Relaxed crystal structures

Hf2VF10 (Pmmm), relaxed in r2SCAN+U:
{"group": "Pmmm", "cell": {"a": 4.103, "b": 6.686, "c": 7.775}, "sites": [["V", "1c", 0, 0, 0.5], ["Hf", "2r", 0, 0.5, 0.2293], ["F", "1d", 0.5, 0, 0.5], ["F", "2t", 0.5, 0.5, 0.2195], ["F", "1g", 0, 0.5, 0.5], ["F", "2m", 0, 0.3301, 0], ["F", "4u", 0, 0.2168, 0.3035]]}
